Relaxed point defects in CuSCaSrF3 (P4/nmm)

Each is one defect in a periodic cell, named by the atoms that it adds and removes. Nearby atoms may have rearranged, and its site needn't be the most stable one. Unless it was free, the lattice is the bulk crystal's, which may come from another functional.

One Cu vacancy (Ca16Cu15F48S16Sr16, charge -1), loosely relaxed in r2SCAN:
111
Lattice="7.8385 7.8385 0 -7.8385 7.8385 0 0 0 14.1056" pbc="T T T"
Cu -4.898 4.904 0
Cu -0.979 4.897 0.002
Cu 2.944 4.894 0.001
Cu -0.981 8.816 0.013
Cu 2.938 8.819 0.004
Cu 6.848 8.818 0.012
Cu -0.978 12.739 0.002
S 0.919 0.981 1.408
S -2.935 4.89 1.392
S 0.978 4.905 1.39
S 4.904 4.908 1.393
S -2.885 8.817 1.413
S 0.998 8.818 1.411
S 4.877 8.817 1.411
S 0.977 12.729 1.391
Ca -0.969 2.919 2.729
Ca -4.9 6.902 2.678
Ca -0.992 6.876 2.727
Ca 2.94 6.851 2.74
Ca 6.87 6.876 2.728
Ca -4.899 10.731 2.681
Ca -0.991 10.757 2.729
Ca 2.939 10.783 2.742
F -4.899 4.914 4.045
F 2.94 4.883 4.044
F 0.986 2.932 4.057
F -0.979 4.898 4.065
F -6.853 6.863 4.057
F -2.945 6.863 4.058
F 0.98 6.861 4.069
F 4.898 6.861 4.07
F -4.899 8.815 4.063
F -0.971 8.816 4.096
F 2.939 8.816 4.076
F 6.851 8.816 4.096
F -2.945 10.77 4.057
F 0.981 10.774 4.068
F 4.898 10.774 4.069
F -0.979 12.735 4.064
Sr -2.944 4.9 5.532
Sr 0.985 4.892 5.531
Sr -6.851 8.819 5.544
Sr -2.947 8.819 5.544
Sr -2.944 12.73 5.531
Sr 0.986 12.738 5.533
Sr 0.984 8.821 5.556
Sr 4.895 8.82 5.553
F -4.898 4.903 7.045
F 2.941 4.896 7.045
F 0.975 6.852 7.048
F 2.941 8.818 7.049
F 0.979 14.695 7.049
F -0.975 0.979 7.058
F -2.933 2.945 7.053
F 0.979 2.94 7.051
F -0.979 4.9 7.052
F -2.939 6.856 7.051
F 4.905 6.852 7.051
F -4.899 8.817 7.052
F -0.984 8.818 7.057
F -2.938 10.778 7.052
F 0.975 10.783 7.05
F -0.98 12.738 7.052
Sr 2.937 6.867 8.549
Sr 2.936 10.771 8.547
Sr -0.973 2.934 8.569
Sr -4.902 6.866 8.558
Sr -0.98 6.867 8.569
Sr -4.9 10.769 8.558
Sr -0.98 10.771 8.568
Sr -0.972 14.703 8.57
F -2.942 2.941 10.032
F 0.987 2.935 10.044
F -0.979 4.9 10.04
F 2.94 4.909 10.006
F -6.852 6.865 10.044
F -2.945 6.863 10.042
F 0.983 6.861 10.032
F 4.897 6.861 10.032
F -4.897 8.818 10.043
F 2.942 8.82 10.027
F -2.945 10.775 10.043
F 0.983 10.778 10.034
F -0.98 12.738 10.041
F 2.941 12.729 10.007
F -0.963 0.981 10.06
F -0.999 8.819 10.061
Ca -2.959 4.911 11.379
Ca 1.002 4.889 11.377
Ca 4.879 4.889 11.378
Ca -6.813 8.819 11.422
Ca -2.983 8.818 11.421
Ca 0.976 8.819 11.359
Ca 4.904 8.819 11.362
Ca 1.001 12.751 11.376
S -0.991 2.94 12.709
S 2.945 2.997 12.7
S -4.899 6.8 12.698
S -0.972 6.858 12.712
S 2.94 6.879 12.697
S 6.849 6.859 12.71
S -0.971 10.778 12.713
S 2.94 10.76 12.698
Cu 1.025 2.888 14.096
Cu -6.816 6.912 14.098
Cu -2.986 6.912 14.099
Cu 0.984 6.862 14.101
Cu 4.894 6.859 14.102
Cu -2.982 10.716 14.103
Cu 0.983 10.773 14.102
Cu 4.895 10.774 14.104

One interstitial F atom (Ca16Cu16F49S16Sr16, charge -1), loosely relaxed in r2SCAN:
113
Lattice="7.8385 7.8385 0 -7.8385 7.8385 0 0 0 14.1056" pbc="T T T"
Cu 0.995 2.939 0.009
Cu -0.983 4.907 0.002
Cu 2.938 4.861 0.049
Cu -6.865 6.868 -0.001
Cu -0.978 8.81 0.002
Cu 2.938 8.82 0.01
Cu 6.855 8.81 0.002
Cu -4.9 8.856 0.048
Cu -2.957 10.778 0.009
Cu 0.982 10.777 0
Cu 4.896 10.778 -0.001
Cu -0.978 12.745 0.002
Cu 2.939 12.735 0.01
S 0.958 0.968 1.381
S -2.944 4.894 1.399
S 0.958 4.909 1.381
S -2.919 8.807 1.381
S 0.984 8.823 1.4
S 4.893 8.822 1.399
S -2.919 12.748 1.38
S 0.983 12.731 1.399
Ca -1.048 2.939 2.727
Ca -4.899 6.791 2.729
Ca 2.94 6.922 2.729
Ca -0.915 10.778 2.728
Ca -0.981 6.856 2.795
Ca 6.858 6.857 2.795
Ca 2.939 10.777 2.766
Ca 2.939 2.94 2.993
F 0.821 2.939 3.961
F 2.939 5.056 3.964
F -4.9 8.66 3.961
F -2.783 10.778 3.963
F -0.983 4.905 4.087
F -2.931 6.854 4.084
F 0.97 6.86 4.083
F 4.908 6.86 4.083
F -0.978 8.808 4.085
F 2.939 8.833 4.085
F 6.855 8.808 4.085
F 0.995 10.777 4.084
F 4.883 10.776 4.085
F -0.978 12.745 4.086
F 2.939 12.719 4.086
F 0.97 14.693 4.083
F 2.937 2.935 5.39
Sr 1.063 4.818 5.551
Sr 4.816 4.818 5.55
Sr -2.929 4.911 5.568
Sr 0.968 8.804 5.569
Sr 4.91 8.803 5.569
Sr -6.776 8.898 5.552
Sr -3.023 8.898 5.552
Sr 0.967 12.75 5.568
F -0.969 0.984 7.052
F -0.969 4.894 7.053
F 0.983 6.845 7.053
F 4.895 6.846 7.054
F -6.855 6.869 7.052
F -2.944 6.868 7.053
F -0.992 8.822 7.052
F 2.939 8.825 7.068
F 0.984 10.778 7.066
F 4.893 10.778 7.067
F -0.993 12.733 7.054
F 2.939 12.731 7.069
F 0.909 2.94 7.153
F 2.94 4.968 7.155
F -4.899 8.748 7.154
F -2.871 10.778 7.153
Sr 2.937 2.937 8.512
Sr -0.979 6.86 8.533
Sr 6.86 6.861 8.533
Sr -1.003 2.938 8.579
Sr -4.901 6.837 8.578
Sr 2.937 6.884 8.577
Sr -0.956 10.776 8.578
Sr 2.937 10.776 8.558
F -0.985 4.905 10.047
F -2.934 6.854 10.046
F 0.974 6.864 10.047
F 4.904 6.864 10.046
F -0.976 8.813 10.048
F 6.853 8.813 10.048
F -0.976 12.744 10.047
F 0.974 14.693 10.047
F 0.979 2.941 10.053
F 2.94 4.9 10.053
F -4.899 8.818 10.055
F 2.939 8.833 10.064
F -2.94 10.78 10.052
F 0.994 10.779 10.062
F 4.884 10.78 10.061
F 2.939 12.724 10.063
Ca 0.986 0.987 11.357
Ca -2.936 4.905 11.375
Ca 0.986 4.893 11.359
Ca 4.892 4.893 11.36
Ca -2.947 8.825 11.358
Ca 0.975 8.813 11.372
Ca 4.903 8.814 11.373
Ca 0.975 12.743 11.373
S -0.992 2.94 12.707
S 2.939 2.94 12.696
S -4.9 6.855 12.719
S -0.981 6.859 12.695
S 2.939 6.861 12.718
S 6.859 6.859 12.695
S -0.969 10.778 12.708
S 2.938 10.778 12.719
Cu 0.973 6.848 14.104
Cu 4.904 6.848 14.104
Cu -2.934 6.868 14.104

One interstitial S atom (Ca16Cu16F48S17Sr16, charge -2), loosely relaxed in r2SCAN:
113
Lattice="7.8385 7.8385 0 -7.8385 7.8385 0 0 0 14.1056" pbc="T T T"
Cu 1.202 2.958 0.005
Cu -3.167 10.804 0.005
Cu 2.938 12.57 0.008
Cu -6.326 6.916 0.193
Cu -3.478 6.915 0.195
S 0.655 0.999 1.082
S -2.616 8.839 1.078
Cu -4.899 8.87 1.121
S -2.927 4.89 1.331
S 0.973 4.984 1.327
S 4.906 4.986 1.327
S 0.966 12.727 1.331
S 1.034 8.843 1.356
S 4.844 8.843 1.355
Ca -0.95 2.969 2.743
Ca -0.958 6.903 2.666
Ca 6.838 6.903 2.666
Ca 2.94 7.013 2.719
Ca 2.939 10.654 2.665
Ca -1.009 10.808 2.741
Ca 2.94 3.517 2.763
Ca -4.899 6.461 3.059
S -4.898 8.972 3.457
F -0.945 1.008 4.029
F -2.866 2.929 4.025
F -0.986 4.936 4.039
F -2.755 6.771 3.976
F 0.949 6.925 4.021
F 4.931 6.925 4.021
F -1.015 8.846 4.029
F 0.906 10.768 4.025
F -0.973 12.774 4.039
F 0.796 14.609 3.978
F 0.896 3.108 4.071
F 2.94 8.852 4.098
F -2.855 10.948 4.069
F 2.94 12.324 4.117
F 2.94 5.211 4.2
F -4.899 6.705 5.422
Sr -6.788 8.738 5.514
Sr -3.01 8.736 5.514
Sr 0.932 8.859 5.525
Sr 4.948 8.86 5.525
Sr -2.997 4.956 5.583
Sr 0.924 4.953 5.573
Sr -2.884 12.791 5.573
Sr 1.038 12.795 5.583
F -0.965 0.993 7.04
F -2.92 2.936 7.042
F 0.983 2.955 7.027
F 2.94 4.921 7.037
F 0.96 6.908 7.043
F 4.92 6.908 7.042
F -0.993 8.831 7.04
F 2.939 8.824 6.991
F -2.941 10.793 7.025
F 0.96 10.775 7.043
F -0.993 4.915 7.068
F -2.864 6.865 7.141
F -4.899 8.876 7.126
F -0.965 12.754 7.068
F 0.905 14.704 7.141
F 2.939 12.638 7.169
Sr -0.958 2.936 8.523
Sr 2.941 2.951 8.539
Sr -4.897 6.857 8.477
Sr 2.941 6.873 8.485
Sr 2.941 10.738 8.535
Sr -1.003 10.774 8.523
Sr -0.979 6.881 8.568
Sr 6.855 6.883 8.568
F -0.958 0.996 10.029
F 0.986 2.934 10.019
F -0.971 4.896 9.98
F 2.939 4.935 9.969
F -6.85 6.868 10.02
F -2.948 6.868 10.022
F 1.011 6.871 9.962
F 4.868 6.871 9.963
F -4.9 8.818 10.038
F -1.002 8.834 10.029
F 2.94 8.799 9.997
F -2.946 10.773 10.02
F 0.975 10.758 9.979
F 4.904 10.758 9.979
F -0.987 12.735 9.979
F 2.939 12.711 9.981
Ca -2.942 4.892 11.3
Ca 0.987 4.917 11.305
Ca 4.893 4.917 11.304
Ca 0.978 8.81 11.294
Ca 4.901 8.811 11.293
Ca 0.982 12.731 11.3
Ca -6.834 8.806 11.389
Ca -2.965 8.807 11.39
S -4.9 6.748 12.539
S -1.011 3.011 12.611
S 2.937 3.045 12.589
S -0.887 6.818 12.57
S 6.768 6.818 12.569
S 2.94 6.893 12.615
S -0.951 10.849 12.611
S 2.938 10.75 12.617
Cu -0.78 8.806 13.822
Cu 6.66 8.808 13.823
Cu -2.916 2.935 14.008
Cu -0.997 4.937 14.014
Cu 2.938 4.994 14.015
Cu 0.991 6.905 14.007
Cu 4.89 6.907 14.006
Cu 2.938 8.824 14.011
Cu 0.951 10.769 14.008
Cu -0.959 12.777 14.013

One interstitial S atom (Ca16Cu16F48S17Sr16, charge -1, atomic moments summing to 0.8 μB), loosely relaxed in r2SCAN:
113
Lattice="7.8385 7.8385 0 -7.8385 7.8385 0 0 0 14.1056" pbc="T T T"
Cu 2.94 12.652 0.002
Cu -6.55 6.855 0.088
Cu -3.248 6.855 0.087
Cu -4.899 8.763 1.046
S 0.668 0.989 1.097
S -2.627 8.827 1.098
S 0.97 4.974 1.334
S 4.909 4.973 1.335
S 1.028 8.838 1.337
S 4.852 8.837 1.337
S -2.927 4.87 1.355
S 0.967 12.709 1.355
Ca -0.936 6.875 2.688
Ca 6.815 6.875 2.688
Ca 2.939 6.999 2.728
Ca 2.939 10.642 2.684
Ca -0.938 2.967 2.768
Ca 2.939 3.516 2.753
Ca -1.022 10.805 2.768
Ca -4.899 6.369 3.039
S -4.898 8.902 3.304
F -0.938 0.999 4.021
F -2.861 2.923 4.021
F -2.751 6.748 3.965
F 0.953 6.922 4.027
F 4.925 6.923 4.027
F -1.022 8.838 4.022
F 0.901 10.761 4.021
F 0.792 14.586 3.964
F 0.959 3.085 4.076
F -0.963 4.908 4.053
F 2.939 8.84 4.09
F -2.918 10.923 4.077
F -0.997 12.747 4.054
F 2.939 5.197 4.191
F 2.939 12.295 4.16
F -4.899 6.761 5.382
Sr -6.773 8.727 5.48
Sr -3.026 8.727 5.48
Sr 0.933 8.862 5.533
Sr 4.947 8.863 5.533
Sr -2.987 4.949 5.594
Sr 0.938 4.95 5.586
Sr 4.941 4.951 5.586
Sr 1.027 12.788 5.595
F -0.943 0.995 7.017
F -2.915 2.939 7.049
F 0.989 2.95 7.016
F 2.939 4.933 7.049
F -1.017 8.833 7.017
F 2.94 8.833 6.999
F -2.949 10.788 7.016
F 0.955 10.778 7.049
F -0.987 4.924 7.071
F -2.869 6.874 7.128
F 0.962 6.915 7.051
F 4.916 6.915 7.051
F -4.899 8.896 7.083
F -0.973 12.762 7.071
F 0.909 14.712 7.128
F 2.94 12.663 7.158
Sr -0.949 2.942 8.516
Sr 2.939 2.96 8.53
Sr -4.9 6.878 8.464
Sr 2.939 6.883 8.5
Sr -1.009 10.781 8.516
Sr 2.939 10.76 8.53
Sr -0.979 6.892 8.564
Sr 6.859 6.892 8.564
F -0.961 1.006 10.038
F -2.931 2.939 9.987
F 0.992 2.948 10.034
F -4.899 4.903 9.988
F -0.97 4.908 9.992
F 2.94 4.935 9.99
F -6.844 6.887 10.03
F -2.954 6.887 10.03
F 1.002 6.885 9.989
F 4.877 6.886 9.988
F -4.899 8.832 10.037
F -0.999 8.844 10.038
F 2.94 8.818 10.004
F -2.952 10.786 10.034
F 0.971 10.778 9.987
F -0.989 12.747 9.992
Ca -2.948 4.913 11.286
Ca 0.988 4.923 11.305
Ca 4.892 4.923 11.305
Ca 0.983 8.833 11.29
Ca 4.896 8.832 11.29
Ca 0.989 12.752 11.286
Ca -6.831 8.824 11.372
Ca -2.967 8.824 11.372
S -1.009 3.005 12.63
S -4.899 6.804 12.617
S -0.925 6.832 12.611
S 6.804 6.831 12.611
S 2.94 6.896 12.621
S -0.951 10.844 12.63
S 2.939 10.777 12.615
S 2.94 3.005 12.675
Cu -0.77 8.824 13.877
Cu 6.65 8.823 13.876
Cu -2.96 2.968 14.006
Cu -1.01 4.94 14.016
Cu 2.939 4.971 14.016
Cu 1.01 6.882 14.005
Cu 4.868 6.882 14.005
Cu 2.94 8.839 14.014
Cu 1 10.807 14.006
Cu -0.95 12.778 14.016
Cu 1.058 2.967 14.063
Cu -3.017 10.805 14.063

One interstitial Sr atom (Ca16Cu16F48S16Sr17, charge +2), relaxed in r2SCAN:
113
Lattice="7.8385 7.8385 0 -7.8385 7.8385 0 0 0 14.1056" pbc="T T T"
Cu -0.99 0.995 0.005
Cu -0.99 4.883 0.005
Cu -0.973 8.833 0.005
Cu 2.938 8.846 0.006
Cu -0.973 12.721 0.005
Cu 2.939 12.71 0.005
S 0.988 0.989 1.414
S -2.944 4.893 1.401
S 0.989 4.89 1.414
S 4.889 4.889 1.416
S -2.95 8.828 1.415
S 0.982 8.823 1.401
S 4.895 8.823 1.401
S 0.982 12.731 1.401
Ca 2.938 2.939 2.347
Ca -1.015 2.939 2.723
Ca -4.9 6.823 2.724
Ca -0.98 6.857 2.654
Ca 2.939 6.893 2.725
Ca 6.858 6.858 2.654
Ca -0.946 10.777 2.724
Ca 2.939 10.777 2.724
F -1.023 4.905 4.034
F -2.925 6.814 4.031
F 0.964 6.901 4.032
F 4.913 6.902 4.032
F -0.938 8.809 4.034
F 6.815 8.81 4.034
F -0.938 12.744 4.035
F 0.965 14.652 4.031
F 2.939 8.82 4.063
F 0.987 10.777 4.06
F 4.891 10.777 4.06
F 2.939 12.733 4.062
F 0.993 2.94 4.168
F 2.939 4.903 4.182
F -4.899 8.814 4.181
F -2.954 10.778 4.17
Sr 0.776 0.776 5.54
Sr 0.776 5.102 5.542
Sr 5.102 5.103 5.542
Sr -2.737 8.614 5.541
Sr 2.939 2.939 5.56
Sr -2.976 4.862 5.558
Sr 1.015 8.853 5.558
Sr 4.863 8.854 5.558
Sr 1.015 12.701 5.558
F 1.018 2.938 7.01
F 2.939 4.857 7.018
F -4.9 8.861 7.019
F -2.977 10.777 7.011
F -2.94 2.938 7.064
F -4.9 4.899 7.066
F -1.013 4.906 7.087
F -2.934 6.825 7.085
F 0.973 6.891 7.086
F 4.905 6.891 7.087
F -0.947 8.811 7.087
F 2.938 8.817 7.066
F 6.826 8.811 7.087
F 0.979 10.776 7.065
F -0.946 12.744 7.087
F 0.973 14.664 7.085
Sr -0.998 2.94 8.589
Sr -4.899 6.841 8.59
Sr -0.981 6.858 8.63
Sr 2.939 6.875 8.59
Sr 6.858 6.858 8.63
Sr -0.963 10.778 8.589
Sr 2.939 10.778 8.58
Sr 2.939 2.94 8.801
F -0.98 0.985 10.07
F -2.94 2.94 10.053
F 0.954 2.94 10.09
F -4.9 4.9 10.056
F -0.979 4.894 10.07
F 2.938 4.924 10.092
F -6.855 6.86 10.068
F -2.945 6.86 10.068
F 0.984 6.858 10.068
F 4.893 6.858 10.068
F -4.9 8.794 10.091
F -0.981 8.823 10.07
F 2.939 8.817 10.055
F -2.915 10.778 10.089
F 0.979 10.778 10.053
F -0.982 12.732 10.07
Ca 0.953 0.953 11.409
Ca -2.951 4.888 11.374
Ca 0.953 4.925 11.409
Ca 4.924 4.925 11.408
Ca -2.914 8.792 11.408
Ca 0.991 8.83 11.375
Ca 4.887 8.83 11.374
Ca 0.99 12.726 11.374
S -1.004 2.939 12.715
S -4.9 6.837 12.718
S -0.981 6.858 12.745
S 2.938 6.88 12.717
S 6.857 6.858 12.746
S -0.957 10.777 12.714
S 2.938 10.778 12.695
S 2.939 2.94 12.772
Cu 0.912 2.939 14.055
Cu 2.939 4.968 14.072
Cu -2.953 6.842 14.103
Cu 0.99 6.874 14.103
Cu 4.885 6.874 14.103
Cu -4.899 8.75 14.073
Cu -2.872 10.778 14.056
Cu 1.005 10.777 14.101
Cu 4.872 10.778 14.1
Cu 0.991 14.681 14.103

One interstitial Ca atom (Ca17Cu16F48S16Sr16, charge +2), relaxed in r2SCAN:
113
Lattice="7.8385 7.8385 0 -7.8385 7.8385 0 0 0 14.1056" pbc="T T T"
Cu -0.98 0.995 0.003
Cu -0.977 4.883 0.002
Cu -0.975 8.832 0.003
Cu 2.941 8.841 0.001
Cu -0.979 12.722 0.003
Cu 2.942 12.714 0.001
S -2.94 4.894 1.389
S 0.994 4.885 1.424
S -6.845 8.83 1.421
S -2.95 8.83 1.418
S 0.983 8.82 1.389
S 4.898 8.82 1.389
S -2.951 12.723 1.421
S 0.983 12.732 1.389
Ca -4.894 10.774 2.432
Ca -0.98 6.858 2.648
Ca 6.857 6.856 2.648
Ca -1.016 2.938 2.706
Ca -4.9 6.825 2.709
Ca 2.938 6.89 2.71
Ca -0.94 10.776 2.701
Ca 2.941 10.777 2.716
F -1.018 4.896 4.021
F -2.935 6.819 4.018
F 0.973 6.897 4.02
F 4.903 6.895 4.02
F -0.942 8.822 4.021
F 2.939 8.818 4.048
F 6.819 8.818 4.02
F 0.988 10.776 4.044
F 4.892 10.777 4.045
F -0.943 12.73 4.021
F 2.939 12.735 4.047
F 0.973 14.656 4.019
F 1.071 2.939 4.208
F 2.937 4.82 4.214
F -4.901 8.896 4.214
F -3.042 10.777 4.205
Sr 0.79 0.791 5.527
Sr -2.975 4.863 5.542
Sr 0.79 5.086 5.527
Sr 5.085 5.084 5.526
Sr -2.753 8.632 5.526
Sr 1.014 8.854 5.542
Sr 4.864 8.852 5.542
Sr 1.014 12.7 5.542
Ca 2.935 2.939 5.572
F -2.938 2.938 7.049
F 1.066 2.939 6.956
F 2.938 4.808 6.958
F -4.9 4.901 7.05
F 2.939 8.815 7.05
F -4.901 8.91 6.958
F -3.029 10.778 6.955
F 0.977 10.777 7.049
F -1.01 4.902 7.072
F -2.939 6.831 7.07
F 0.977 6.887 7.071
F 4.9 6.885 7.07
F -0.952 8.816 7.071
F 6.829 8.815 7.072
F -0.952 12.739 7.072
F 0.977 14.667 7.07
Sr -0.994 2.939 8.568
Sr -4.9 6.845 8.568
Sr -0.981 6.859 8.611
Sr 2.938 6.873 8.569
Sr 6.858 6.858 8.611
Sr -0.966 10.778 8.569
Sr 2.939 10.778 8.562
Sr 2.939 2.939 8.766
F -2.936 2.94 10.035
F -4.899 4.903 10.036
F 2.939 8.814 10.037
F 0.975 10.778 10.034
F -0.978 0.985 10.054
F 0.957 2.94 10.061
F -0.978 4.893 10.054
F 2.939 4.922 10.062
F -6.854 6.861 10.052
F -2.946 6.861 10.052
F 0.985 6.857 10.052
F 4.892 6.857 10.052
F -4.899 8.796 10.063
F -0.983 8.824 10.055
F -2.918 10.778 10.061
F -0.983 12.731 10.055
Ca 0.957 0.958 11.392
Ca -2.949 4.89 11.362
Ca 0.958 4.922 11.393
Ca 4.92 4.922 11.393
Ca -2.918 8.796 11.393
Ca 0.989 8.827 11.362
Ca 4.889 8.828 11.362
Ca 0.989 12.728 11.362
S -0.992 2.939 12.709
S -4.899 6.846 12.711
S -0.98 6.858 12.739
S 2.939 6.869 12.712
S 6.858 6.858 12.739
S -0.963 10.777 12.709
S 2.941 10.777 12.686
S 2.94 2.939 12.751
Cu 0.927 2.94 14.068
Cu 2.939 4.953 14.087
Cu -6.846 6.849 14.1
Cu -2.953 6.846 14.1
Cu 0.992 6.863 14.1
Cu 4.885 6.866 14.1
Cu -4.899 8.761 14.082
Cu -2.884 10.778 14.06
Cu 1.006 10.776 14.097
Cu 4.878 10.777 14.097

One interstitial Cu atom (Ca16Cu17F48S16Sr16, charge +1), relaxed in r2SCAN:
113
Lattice="7.8385 7.8385 0 -7.8385 7.8385 0 0 0 14.1056" pbc="T T T"
Cu -2.782 2.991 0.038
Cu -4.898 4.959 0.017
Cu -0.963 8.867 0.006
Cu 2.985 8.86 0.002
Cu -3.018 10.771 0.03
Cu -1.012 12.679 0.001
Cu 2.202 2.486 0.1
Cu 2.937 4.953 0.062
Cu 6.797 8.695 0.075
Cu -0.01 3.212 0.173
Cu -0.991 5.359 0.211
Cu -4.842 8.129 0.208
S 1.023 1.033 1.32
S -2.956 4.897 1.418
S 0.969 4.863 1.383
S -2.94 8.816 1.392
S 0.974 8.821 1.433
S 4.892 8.809 1.43
S -2.925 12.74 1.428
S 0.984 12.727 1.442
Ca -0.971 6.91 2.832
Ca 2.964 6.882 2.779
Ca -0.957 10.784 2.771
Ca 2.932 10.76 2.764
Ca -1.01 14.65 2.788
Ca -1.039 2.938 2.888
Ca -4.888 6.787 2.854
Ca -4.849 10.784 2.882
F 0.981 2.932 4.088
F -0.977 4.912 4.094
F 2.942 4.909 4.081
F 0.995 6.85 4.068
F 4.9 6.849 4.09
F -2.931 6.854 4.101
F -4.891 8.795 4.089
F -0.983 8.835 4.095
F 2.95 8.814 4.076
F 6.87 8.794 4.064
F -2.913 10.768 4.1
F 0.987 10.773 4.066
F 4.876 10.777 4.111
F -0.98 12.724 4.088
F 2.951 12.706 4.107
F 0.973 14.696 4.059
Sr -2.931 4.898 5.606
Sr 0.985 4.9 5.584
Sr -6.852 8.807 5.581
Sr -2.93 8.811 5.6
Sr 0.989 8.816 5.563
Sr 4.905 8.808 5.581
Sr -2.932 12.733 5.587
Sr 0.983 12.728 5.57
F 2.945 8.819 7.049
F 0.992 10.771 7.044
F -0.967 0.977 7.052
F -2.922 2.932 7.062
F 0.992 2.933 7.058
F -4.897 4.904 7.063
F -0.964 4.899 7.071
F 2.942 4.896 7.056
F -6.843 6.851 7.052
F -2.928 6.858 7.078
F 0.984 6.86 7.055
F 4.906 6.853 7.059
F -4.896 8.814 7.068
F -0.965 8.809 7.061
F -2.934 10.772 7.061
F -0.97 12.73 7.053
Sr 2.941 6.868 8.541
Sr -0.957 10.771 8.539
Sr 2.946 10.777 8.54
Sr -0.965 14.689 8.536
Sr -0.966 2.935 8.559
Sr -4.889 6.854 8.567
Sr -0.965 6.859 8.567
Sr -4.889 10.78 8.561
F -0.958 4.9 10.039
F 2.951 4.929 9.993
F -2.923 6.862 10.036
F 4.911 6.869 10.019
F -4.894 8.815 10.046
F -0.956 8.825 10.049
F 2.934 8.82 10.036
F 6.87 8.792 10.006
F -2.899 10.784 9.989
F 0.994 10.772 10.033
F 4.892 10.766 10.007
F -0.946 12.736 10.023
F 2.947 12.723 10.033
F 0.983 14.686 10.034
F 0.993 2.936 10.051
F 0.994 6.872 10.053
Ca -2.934 4.878 11.319
Ca 1.01 4.918 11.326
Ca -6.872 8.792 11.326
Ca -2.913 8.837 11.319
Ca 4.875 8.803 11.319
Ca 0.991 12.704 11.337
Ca -2.885 12.771 11.293
Ca 1.002 8.847 11.353
S -4.692 10.957 12.43
S -1.118 2.814 12.489
S -4.902 6.765 12.584
S -0.959 6.9 12.655
S 2.948 6.875 12.719
S -0.957 10.78 12.722
S 2.959 10.782 12.747
S -0.983 14.674 12.708
Cu 4.88 6.826 14.099
Cu -2.842 6.864 14.098
Cu 1.039 6.987 14.092
Cu 1.012 10.795 14.099
Cu 0.887 14.55 14.104

F in place of one S atom (Ca16Cu16F49S15Sr16, charge +1), loosely relaxed in r2SCAN:
112
Lattice="7.8385 7.8385 0 -7.8385 7.8385 0 0 0 14.1056" pbc="T T T"
Cu -0.99 4.96 0.005
Cu 2.947 4.958 0.004
Cu -2.854 6.795 -0.001
Cu 4.81 6.794 -0.001
Cu -1.013 8.828 0.013
Cu 2.974 8.829 0.011
Cu 0.979 10.844 0.004
Cu -1.031 12.66 0.006
Cu 2.989 12.663 0.005
S -2.933 4.886 1.415
S 0.98 5.029 1.416
S 0.98 8.884 1.375
S -2.946 12.722 1.415
S -2.943 8.79 1.462
S 4.901 8.79 1.464
S 0.98 12.765 1.471
F 0.98 1.852 1.754
Ca -0.868 2.915 2.734
Ca 2.829 2.915 2.733
Ca -4.827 6.771 2.781
Ca -0.952 6.856 2.777
Ca 2.914 6.856 2.779
Ca -1.005 10.752 2.775
Ca 2.968 10.752 2.776
Ca -1.05 14.61 2.783
F -4.933 8.762 3.996
F 6.896 8.764 3.998
F 0.981 14.687 3.981
F -2.892 2.92 4.059
F -0.953 4.891 4.057
F 2.915 4.892 4.055
F -2.921 6.828 4.081
F 4.884 6.828 4.082
F 0.98 6.875 4.09
F -0.986 8.817 4.074
F 2.947 8.816 4.073
F -2.986 10.759 4.057
F 0.982 10.777 4.056
F -1.004 12.704 4.09
F 2.966 12.706 4.09
F 0.982 2.946 4.173
Sr -6.857 8.785 5.544
Sr -2.968 8.802 5.536
Sr 4.926 8.8 5.535
Sr 0.98 12.741 5.538
Sr -2.904 4.87 5.558
Sr 0.982 4.91 5.578
Sr 4.865 4.873 5.559
Sr 0.983 8.824 5.557
F -2.915 2.915 7.05
F -4.888 4.891 7.036
F -2.94 6.845 7.045
F 4.902 6.846 7.046
F -4.91 8.801 7.043
F -0.996 8.817 7.036
F 2.958 8.818 7.037
F 6.871 8.801 7.042
F -2.961 10.754 7.05
F 0.981 10.785 7.045
F -0.989 12.73 7.037
F 0.98 14.675 7.043
F 0.979 2.916 7.064
F -0.969 4.885 7.071
F 2.93 4.885 7.071
F 0.98 6.874 7.062
Sr -4.9 6.85 8.535
Sr -0.986 6.851 8.532
Sr 2.947 6.851 8.531
Sr -0.995 10.783 8.518
Sr 2.956 10.782 8.519
Sr -0.979 14.688 8.535
Sr -0.967 2.921 8.554
Sr -4.912 10.76 8.552
F -2.934 2.941 10.04
F -4.89 4.898 10.039
F -0.979 4.89 10.048
F 2.938 4.89 10.049
F -2.944 6.85 10.04
F 4.904 6.85 10.041
F 0.98 6.865 10.021
F -0.967 8.822 10.005
F 2.927 8.821 10.005
F -2.945 10.779 10.04
F 0.98 10.768 9.998
F -0.989 12.737 10.04
F 0.98 14.688 10.038
F 0.98 2.934 10.07
F -4.896 8.806 10.052
F 6.856 8.805 10.051
Ca -2.931 4.891 11.34
Ca 0.979 4.932 11.323
Ca 4.89 4.891 11.339
Ca -2.892 8.816 11.286
Ca 0.98 8.82 11.335
Ca 4.853 8.816 11.286
Ca 0.98 12.692 11.281
Ca -6.86 8.811 11.374
S -0.977 6.878 12.679
S 2.935 6.878 12.679
S -0.973 10.773 12.686
S 2.931 10.774 12.685
S -0.953 2.914 12.793
S 2.911 2.914 12.794
S -4.931 6.885 12.788
S -0.948 14.723 12.79
Cu -4.463 8.812 13.906
Cu 6.42 8.812 13.909
Cu 0.979 14.266 13.914
Cu 0.976 3.264 13.994
Cu 0.979 6.946 14.098
Cu -2.88 10.813 14.095
Cu 4.838 10.817 14.093
